Relaxed point defects in Fe2CoSn (F-43m)

Each is one defect in a periodic cell, named by the atoms that it adds and removes. Nearby atoms may have rearranged, and its site needn't be the most stable one. Unless it was free, the lattice is the bulk crystal's, which may come from another functional.

Cd in place of one Fe atom (CdCo16Fe31Sn16, net moment 100.2 μB), relaxed in r2SCAN:
64
Lattice="-5.9715 5.9715 -5.9715 5.9715 5.9715 -5.9715 5.9715 -5.9715 -5.9715" pbc="T T T"
Fe 4.411 4.409 -16.349
Co 3.023 3.021 -14.961
Fe 5.959 2.98 -14.92
Fe 2.982 5.957 -14.92
Sn 1.575 1.574 -13.513
Fe 4.484 1.489 -13.428
Sn 7.453 1.489 -13.428
Fe 1.49 4.482 -13.428
Sn 4.489 4.487 -13.42
Sn 1.49 7.451 -13.428
Cd 0.004 0.002 -11.942
Co 2.962 0.002 -11.941
Fe 5.975 0.002 -11.942
Co 8.989 0.002 -11.942
Co 0.004 2.961 -11.941
Fe 2.997 2.996 -11.925
Co 5.975 2.988 -11.941
Fe 0.004 5.973 -11.942
Co 2.99 5.974 -11.942
Co 0.004 8.987 -11.942
Fe 4.484 -1.484 -10.455
Sn 7.453 -1.484 -10.455
Sn 4.497 1.489 -10.455
Fe 7.467 1.489 -10.455
Fe -1.482 4.482 -10.455
Sn 1.49 4.496 -10.455
Sn -1.482 7.452 -10.455
Fe 1.49 7.466 -10.455
Sn 1.575 -1.569 -10.37
Sn -1.567 1.574 -10.37
Fe 1.569 1.567 -10.377
Fe 4.489 4.487 -10.45
Fe 5.959 -2.976 -8.964
Co 0.004 0.002 -8.983
Co 5.975 0.002 -8.956
Co 2.956 2.955 -8.989
Fe 5.992 2.98 -8.963
Fe -2.974 5.957 -8.964
Co 0.004 5.974 -8.956
Fe 2.982 5.99 -8.963
Co 3.023 -3.017 -8.922
Fe 2.997 0.019 -8.948
Co -3.015 3.021 -8.923
Fe 0.02 2.996 -8.948
Fe 4.411 -4.405 -7.535
Fe 1.49 -1.484 -7.462
Sn 4.489 -1.476 -7.456
Fe -1.482 1.489 -7.462
Fe 4.489 1.494 -7.456
Fe -4.403 4.409 -7.535
Sn 4.404 4.402 -7.542
Sn -1.475 4.487 -7.457
Fe 1.496 4.487 -7.456
Sn 1.49 1.489 -7.448
Fe 2.982 -2.976 -5.987
Fe 0.004 0.002 -5.97
Co 2.99 0.002 -5.97
Fe -2.974 2.98 -5.986
Co 0.004 2.988 -5.97
Fe 2.982 2.981 -5.954
Sn 1.49 -1.484 -4.492
Sn -1.482 1.489 -4.492
Fe 1.49 1.489 -4.478
Co 0.004 0.002 -2.957

Cd in place of one Co atom (CdCo15Fe32Sn16, net moment 100.9 μB), relaxed in r2SCAN:
64
Lattice="-5.9715 5.9715 -5.9715 5.9715 5.9715 -5.9715 5.9715 -5.9715 -5.9715" pbc="T T T"
Fe 4.482 4.48 -16.413
Co 2.99 2.988 -14.928
Fe 5.975 2.988 -14.927
Fe 2.99 5.974 -14.927
Co 5.953 5.951 -14.931
Sn 1.515 1.513 -13.434
Sn 4.465 4.463 -13.434
Co 5.998 2.991 -11.964
Co 2.993 5.996 -11.964
Fe 0.044 0.043 -11.901
Co 8.958 0.025 -11.919
Fe 2.99 2.988 -11.897
Fe 5.935 5.934 -11.902
Co 0.026 8.956 -11.919
Fe 1.434 1.432 -10.512
Sn 4.572 1.405 -10.539
Fe 4.546 4.545 -10.512
Sn 1.407 4.571 -10.539
Sn 1.515 -1.49 -10.431
Sn -1.489 1.513 -10.431
Fe 7.475 1.495 -10.449
Sn 7.468 4.463 -10.431
Fe 1.497 7.474 -10.449
Sn 4.465 7.466 -10.431
Co 2.99 -2.984 -8.956
Fe 5.975 -2.984 -8.956
Fe 2.99 0.047 -8.956
Co 5.998 -0.02 -8.952
Co -2.982 2.988 -8.956
Fe 0.049 2.988 -8.956
Cd 2.99 2.988 -8.956
Fe 5.931 2.988 -8.956
Fe 2.99 5.929 -8.956
Fe -2.982 5.974 -8.956
Co -0.018 5.996 -8.952
Fe 4.482 -4.469 -7.463
Fe 1.497 -1.498 -7.463
Sn 4.465 -1.49 -7.481
Fe 7.469 -1.491 -7.47
Fe -1.496 1.496 -7.463
Sn 7.468 1.513 -7.481
Fe -4.468 4.481 -7.463
Sn -1.489 4.463 -7.481
Fe -1.489 7.467 -7.47
Sn 1.514 7.466 -7.481
Sn 1.407 1.405 -7.373
Fe 4.546 1.432 -7.399
Fe 1.433 4.545 -7.399
Sn 4.572 4.571 -7.373
Fe 2.99 -2.984 -5.97
Co 5.953 -2.987 -5.992
Fe 5.935 0.042 -6.01
Fe -2.982 2.988 -5.97
Fe 2.99 2.988 -6.015
Fe 0.044 5.933 -6.01
Co -2.985 5.951 -5.992
Co 2.993 -0.02 -5.948
Co -0.018 2.991 -5.948
Fe 4.475 -1.491 -4.477
Fe 1.497 1.495 -4.47
Sn 4.465 1.513 -4.477
Fe -1.489 4.474 -4.477
Sn 1.514 4.463 -4.477
Co 0.026 0.025 -2.988

Cd in place of one Sn atom (CdCo16Fe32Sn15, net moment 103.9 μB), relaxed in r2SCAN:
64
Lattice="-5.9715 5.9715 -5.9715 5.9715 5.9715 -5.9715 5.9715 -5.9715 -5.9715" pbc="T T T"
Co 2.986 2.985 -14.926
Sn 1.497 1.496 -13.424
Fe 4.482 1.495 -13.434
Fe 1.497 4.481 -13.434
Sn 4.482 4.481 -13.435
Co 2.992 0.006 -11.938
Co 8.948 0.016 -11.928
Co 0.007 2.99 -11.938
Fe 2.992 2.99 -11.935
Co 5.979 2.984 -11.944
Co 2.986 5.977 -11.944
Co 0.019 8.946 -11.927
Fe 7.482 1.481 -10.463
Fe 1.483 7.48 -10.462
Sn 1.497 -1.481 -10.448
Fe 4.482 -1.491 -10.449
Sn -1.479 1.495 -10.449
Fe 1.51 1.509 -10.435
Sn 4.493 1.496 -10.448
Fe -1.489 4.481 -10.449
Sn 1.497 4.491 -10.448
Fe 4.483 4.481 -10.437
Sn 7.467 4.471 -10.449
Sn 4.472 7.465 -10.448
Co 2.986 -2.983 -8.959
Co 0.007 0.006 -8.953
Fe 2.992 0.009 -8.953
Co 5.979 -0.001 -8.96
Fe 8.963 0 -8.962
Co -2.981 2.984 -8.96
Fe 0.01 2.99 -8.954
Co 2.977 2.976 -8.968
Co 0.001 5.977 -8.96
Fe 0.001 8.961 -8.962
Fe 5.963 3.001 -8.943
Fe 3.003 5.96 -8.942
Fe 1.497 -1.491 -7.463
Sn 4.482 -1.491 -7.463
Fe -1.489 1.495 -7.463
Sn 1.498 1.496 -7.453
Fe 4.483 1.507 -7.463
Sn 7.467 1.495 -7.473
Sn -1.49 4.48 -7.463
Fe 1.508 4.481 -7.463
Cd 4.485 4.482 -7.462
Fe 7.458 4.481 -7.463
Sn 1.497 7.465 -7.473
Fe 4.483 7.456 -7.463
Fe 2.991 -2.99 -5.972
Fe 0.002 0 -5.965
Co 2.986 0 -5.967
Fe 5.973 0.008 -5.972
Fe -2.988 2.989 -5.972
Co 0.001 2.984 -5.967
Fe 3.003 3.002 -5.984
Fe 0.009 5.971 -5.972
Fe 5.964 5.962 -5.982
Fe 1.483 1.482 -4.464
Sn 4.472 1.496 -4.479
Sn 1.497 4.47 -4.479
Fe 4.483 4.481 -4.488
Co 0.019 0.017 -2.998
Fe 2.983 0 -2.983
Fe 0.002 2.982 -2.983
